Relaxed point defects in Ac3Si6N11 (P-421m)

Each is one defect in a periodic cell, named by the atoms that it adds and removes. Nearby atoms may have rearranged, and its site needn't be the most stable one. Unless it was free, the lattice is the bulk crystal's, which may come from another functional.

B in place of one Si atom (Ac12BN44Si23, charge -1), loosely relaxed in r2SCAN:
80
Lattice="0 0 9.7009 10.405 0 0 0 10.405 0" pbc="T T T"
N 0.079 5.28 0.221
Si 9.283 4.08 0.339
B 1.219 6.422 0.297
N 2.513 0.735 0.41
Ac 7.064 1.862 0.431
N 4.49 2.665 0.404
N 5.938 7.715 0.409
Ac 3.286 8.492 0.424
N 7.867 9.693 0.404
N 1.624 6.826 1.836
N 8.759 3.557 1.955
Si 2.168 0.828 2.101
Si 4.357 3.019 2.091
Si 6.032 7.371 2.101
Si 8.221 9.561 2.091
N 0.789 1.846 2.332
N 3.315 4.384 2.251
N 7.054 5.994 2.329
N 9.589 8.524 2.253
N 4.401 7.017 2.539
N 1.82 9.6 2.541
N 8.55 0.783 2.562
N 5.982 3.354 2.561
Si 9.55 2.172 2.749
Si 7.374 4.349 2.749
Si 2.974 6.031 2.673
Si 0.831 8.176 2.674
N 3.546 1.645 2.901
N 6.848 8.749 2.901
Ac 8.553 7.031 4.35
Ac 1.83 3.352 4.351
N 7.717 4.458 4.45
N 2.651 5.912 4.391
N 0.711 7.853 4.392
Si 4.012 1.197 4.531
N 9.659 2.514 4.45
Si 6.4 9.215 4.531
N 5.213 0.01 4.656
Ac 5.176 5.215 4.81
Ac 0.014 10.378 4.805
N 10.396 5.193 5.066
Si 9.205 4.002 5.187
Si 1.187 6.389 5.154
N 2.529 0.716 5.264
N 4.464 2.691 5.27
N 5.92 7.731 5.264
Ac 3.356 8.559 5.335
N 7.893 9.667 5.272
Ac 7.043 1.841 5.374
N 8.747 3.545 6.812
N 1.67 6.871 6.768
Si 2.171 0.844 6.967
Si 4.36 3.044 6.975
Si 6.05 7.372 6.966
Si 8.247 9.563 6.976
N 0.781 1.841 7.128
N 7.053 5.987 7.127
N 3.372 4.439 7.182
N 9.645 8.58 7.185
N 8.53 0.804 7.449
N 6.004 3.334 7.446
N 4.407 7.081 7.437
N 1.886 9.606 7.439
Si 9.574 2.182 7.613
Si 7.386 4.373 7.613
Si 3.006 6.068 7.634
Si 0.868 8.207 7.635
N 3.544 1.664 7.747
N 6.867 8.746 7.748
N 9.709 2.559 9.304
Ac 1.857 3.476 9.29
N 7.763 4.506 9.303
N 2.593 5.976 9.311
Ac 8.678 7.058 9.291
N 0.774 7.794 9.311
Si 4.001 1.185 9.371
Si 6.387 9.204 9.371
N 5.195 10.397 9.482
Ac 5.199 5.218 9.684
Ac 0.018 10.4 9.679

B in place of one Si atom (Ac12BN44Si23, charge +1), loosely relaxed in r2SCAN:
80
Lattice="0 0 9.7009 10.405 0 0 0 10.405 0" pbc="T T T"
N 0.031 5.235 0.347
N 2.501 0.761 0.413
N 4.504 2.66 0.39
Si 9.236 4.035 0.39
N 5.958 7.706 0.412
N 7.86 9.709 0.39
Ac 7.032 1.835 0.476
B 1.069 6.277 0.529
Ac 3.358 8.569 0.526
N 1.591 6.796 1.894
N 8.709 3.509 1.979
Si 2.153 0.843 2.108
Si 4.339 3.032 2.066
N 3.273 4.411 2.083
Si 6.044 7.358 2.106
N 9.613 8.476 2.083
Si 8.234 9.544 2.065
N 0.775 1.861 2.325
N 7.064 5.981 2.321
N 4.399 7.026 2.546
N 1.822 9.602 2.548
N 8.576 0.736 2.591
N 5.935 3.376 2.594
Si 2.986 6.015 2.667
Si 0.811 8.191 2.668
Si 9.532 2.147 2.766
Si 7.346 4.333 2.766
N 3.53 1.674 2.908
N 6.875 8.736 2.906
Ac 1.794 3.344 4.305
Ac 8.542 6.999 4.303
N 2.657 5.868 4.368
N 0.664 7.863 4.369
Si 4.019 1.23 4.543
N 9.644 2.5 4.467
N 7.701 4.446 4.467
Si 6.433 9.223 4.542
N 5.252 0.05 4.658
Ac 0.015 0.009 4.822
Ac 5.208 5.223 4.827
N 10.388 5.188 5.033
Si 1.176 6.38 5.076
Si 9.199 3.999 5.188
Ac 3.375 8.575 5.243
N 2.538 0.713 5.266
N 4.403 2.75 5.303
N 5.919 7.741 5.264
N 7.952 9.608 5.304
Ac 7.043 1.839 5.408
N 1.689 6.891 6.649
N 8.76 3.559 6.827
Si 2.186 0.842 6.968
Si 4.347 3.061 7.019
Si 6.047 7.391 6.965
Si 8.263 9.552 7.02
N 0.792 1.832 7.166
N 7.04 5.999 7.168
N 8.552 0.802 7.45
N 6.001 3.356 7.445
N 3.369 4.466 7.416
N 4.397 7.094 7.432
N 9.67 8.577 7.42
N 1.897 9.596 7.436
Si 2.991 6.128 7.542
Si 0.926 8.193 7.545
Si 9.578 2.193 7.615
Si 7.394 4.378 7.615
N 3.54 1.67 7.757
N 6.871 8.745 7.757
N 2.271 6.375 9.171
N 1.175 7.468 9.173
N 9.702 2.549 9.321
Ac 1.832 3.424 9.331
N 7.75 4.5 9.32
Ac 8.621 7.035 9.33
Si 4 1.186 9.368
Si 6.385 9.206 9.367
N 5.179 10.384 9.487
Ac 0.013 0.043 9.642
Ac 5.245 5.211 9.644

B in place of one Si atom (Ac12BN44Si23, charge +3), loosely relaxed in r2SCAN:
80
Lattice="0 0 9.7009 10.405 0 0 0 10.405 0" pbc="T T T"
Ac 5.243 5.176 0.057
N 0.008 5.177 0.228
Ac 3.49 8.447 0.2
Si 9.205 4.005 0.317
Si 1.205 6.35 0.281
Ac 7.048 1.836 0.444
N 4.455 2.66 0.399
N 6.015 7.709 0.394
N 7.937 9.695 0.405
N 2.648 0.596 0.605
N 8.694 3.575 1.937
N 1.667 6.845 1.932
B 2.633 1.003 1.962
N 0.627 2.012 2.024
Si 4.381 3.035 2.099
Si 6.072 7.384 2.1
Si 8.219 9.588 2.103
N 9.719 8.692 2.226
N 3.341 4.39 2.343
N 7.063 6.011 2.369
N 5.985 3.387 2.537
N 4.399 7.084 2.463
N 8.519 0.79 2.63
N 1.233 1.026 2.579
N 3.608 1.628 2.849
Si 9.38 2.237 2.778
Si 7.365 4.378 2.761
Si 3.07 6.042 2.758
Si 0.573 7.813 2.779
N 6.903 8.732 2.903
N 9.79 2.528 4.409
N 2.708 5.972 4.449
N 0.705 7.852 4.441
Si 3.999 1.136 4.505
Ac 1.921 3.392 4.536
N 7.746 4.394 4.454
Si 6.399 9.198 4.513
Ac 8.444 6.958 4.598
N 5.191 10.363 4.613
Ac 5.22 5.144 4.866
Ac 10.366 10.387 4.862
N 0.02 5.194 5.098
N 2.519 0.642 5.244
Si 9.245 3.974 5.184
Si 1.221 6.371 5.208
N 4.457 2.607 5.267
N 5.915 7.713 5.269
N 7.876 9.646 5.27
Ac 7.012 1.802 5.365
Ac 3.441 8.52 5.45
N 8.759 3.501 6.796
N 1.691 6.849 6.81
Si 2.186 0.785 6.955
Si 4.34 2.992 6.961
N 3.268 4.354 7.036
N 7.148 5.987 7.035
Si 6.073 7.341 6.963
Si 8.232 9.553 6.959
N 9.661 8.582 7.141
N 0.775 1.755 7.167
N 8.517 0.777 7.431
N 5.962 3.39 7.384
N 4.45 6.99 7.477
N 1.945 9.566 7.508
Si 9.549 2.142 7.608
Si 7.386 4.349 7.564
Si 3.041 5.97 7.585
Si 0.873 8.201 7.602
N 6.898 8.705 7.747
N 3.523 1.618 7.783
Ac 1.826 3.328 9.236
Ac 8.59 7.004 9.175
N 9.662 2.502 9.309
N 7.732 4.477 9.259
N 2.688 5.854 9.279
N 0.755 7.842 9.287
Si 4.057 1.148 9.388
Si 6.468 9.2 9.366
N 5.256 10.374 9.441
Ac 0.031 10.362 9.575

B in place of one Si atom (Ac12BN44Si23, atomic moments summing to 0.7 μB), loosely relaxed in r2SCAN:
80
Lattice="0 0 9.7009 10.405 0 0 0 10.405 0" pbc="T T T"
N 0.06 5.262 0.257
N 2.51 0.747 0.409
Ac 7.05 1.85 0.439
N 4.494 2.665 0.396
Si 9.266 4.063 0.356
B 1.164 6.365 0.376
N 5.95 7.712 0.408
N 7.868 9.696 0.396
Ac 3.326 8.532 0.481
N 1.613 6.815 1.855
N 8.741 3.539 1.96
Si 2.164 0.834 2.102
Si 4.35 3.026 2.079
Si 6.039 7.366 2.102
Si 8.228 9.554 2.08
N 3.29 4.391 2.187
N 9.596 8.498 2.19
N 0.784 1.853 2.318
N 7.062 5.989 2.315
N 4.403 7.015 2.536
N 1.818 9.603 2.539
N 8.564 0.765 2.568
N 5.965 3.368 2.568
Si 2.977 6.026 2.671
Si 0.825 8.18 2.671
Si 9.545 2.164 2.752
Si 7.366 4.344 2.752
N 3.54 1.657 2.902
N 6.86 8.743 2.901
Ac 1.817 3.354 4.326
Ac 8.556 7.019 4.327
N 2.657 5.901 4.385
N 0.7 7.86 4.386
Si 4.016 1.209 4.533
N 9.658 2.51 4.453
N 7.713 4.456 4.452
Si 6.412 9.218 4.533
N 5.227 0.024 4.654
Ac 5.192 5.216 4.812
Ac 0.013 10.394 4.806
N 10.395 5.193 5.05
Si 1.184 6.386 5.127
Si 9.205 4.003 5.184
N 2.532 0.716 5.262
N 4.447 2.712 5.28
N 5.919 7.734 5.262
Ac 3.365 8.567 5.311
N 7.915 9.65 5.281
Ac 7.045 1.841 5.377
N 1.671 6.872 6.736
N 8.754 3.552 6.814
Si 2.18 0.843 6.965
Si 4.362 3.045 6.989
Si 6.048 7.382 6.964
Si 8.248 9.566 6.99
N 0.785 1.829 7.152
N 7.038 5.99 7.15
N 3.383 4.446 7.267
N 9.651 8.589 7.268
N 4.402 7.096 7.441
N 1.899 9.601 7.442
N 8.531 0.807 7.455
N 6.009 3.333 7.451
Si 9.573 2.187 7.609
Si 7.39 4.372 7.609
Si 3.008 6.09 7.594
Si 0.889 8.209 7.594
N 3.545 1.665 7.749
N 6.869 8.747 7.75
N 9.709 2.555 9.308
Ac 1.851 3.456 9.296
N 7.759 4.507 9.307
N 2.516 6.073 9.278
Ac 8.658 7.051 9.297
N 0.87 7.717 9.278
Si 4.003 1.186 9.367
Si 6.389 9.206 9.367
N 5.19 10.392 9.488
Ac 0.013 0.013 9.665
Ac 5.217 5.21 9.668

B in place of one Si atom (Ac12BN44Si23, charge +2, atomic moments summing to 0.7 μB), loosely relaxed in r2SCAN:
80
Lattice="0 0 9.7009 10.405 0 0 0 10.405 0" pbc="T T T"
N 2.519 0.748 0.418
N 4.502 2.665 0.391
Si 9.229 4.03 0.393
N 0.029 5.235 0.351
N 5.95 7.726 0.416
N 7.864 9.709 0.391
Ac 7.037 1.832 0.495
Ac 3.39 8.59 0.53
B 1.052 6.256 0.572
N 1.604 6.81 1.882
N 8.707 3.51 1.978
Si 2.162 0.844 2.114
Si 4.335 3.04 2.068
N 3.268 4.421 2.068
Si 6.043 7.367 2.111
N 9.619 8.481 2.069
Si 8.236 9.544 2.069
N 0.779 1.86 2.295
N 7.062 5.987 2.296
N 4.394 7.036 2.539
N 1.834 9.599 2.54
N 8.586 0.737 2.585
N 5.933 3.392 2.581
Si 2.992 6.016 2.667
Si 0.81 8.199 2.664
Si 9.539 2.152 2.757
Si 7.35 4.341 2.758
N 3.534 1.679 2.911
N 6.875 8.74 2.91
Ac 1.798 3.356 4.298
Ac 8.553 7.005 4.3
N 2.667 5.876 4.365
N 0.67 7.874 4.362
Si 4.021 1.235 4.546
N 9.653 2.506 4.457
N 7.703 4.454 4.458
Si 6.431 9.226 4.545
N 5.251 0.053 4.654
Ac 0.012 0.026 4.81
Ac 5.223 5.22 4.811
N 10.39 5.192 5.022
Si 1.177 6.385 5.057
Si 9.202 4.004 5.18
Ac 3.375 8.583 5.229
N 2.538 0.713 5.27
N 4.405 2.755 5.305
N 5.908 7.744 5.27
N 7.95 9.611 5.303
Ac 7.042 1.841 5.4
N 1.699 6.904 6.626
N 8.759 3.561 6.82
Si 2.188 0.85 6.968
Si 4.349 3.062 7.018
Si 6.048 7.396 6.968
Si 8.259 9.556 7.015
N 0.793 1.829 7.184
N 7.026 5.999 7.18
N 3.37 4.474 7.419
N 9.67 8.577 7.415
N 8.56 0.8 7.451
N 5.998 3.361 7.453
Si 3.007 6.131 7.495
N 4.398 7.106 7.467
Si 0.922 8.213 7.49
N 1.896 9.605 7.462
Si 9.576 2.198 7.612
Si 7.397 4.378 7.612
N 3.535 1.681 7.762
N 6.881 8.742 7.763
N 2.188 6.382 9.118
N 1.171 7.405 9.116
N 9.691 2.549 9.32
Ac 1.824 3.387 9.347
N 7.749 4.496 9.321
Si 4.01 1.192 9.365
Ac 8.586 7.031 9.35
Si 6.39 9.219 9.365
N 5.184 10.392 9.487
Ac 10.4 0.047 9.64
Ac 5.238 5.21 9.64
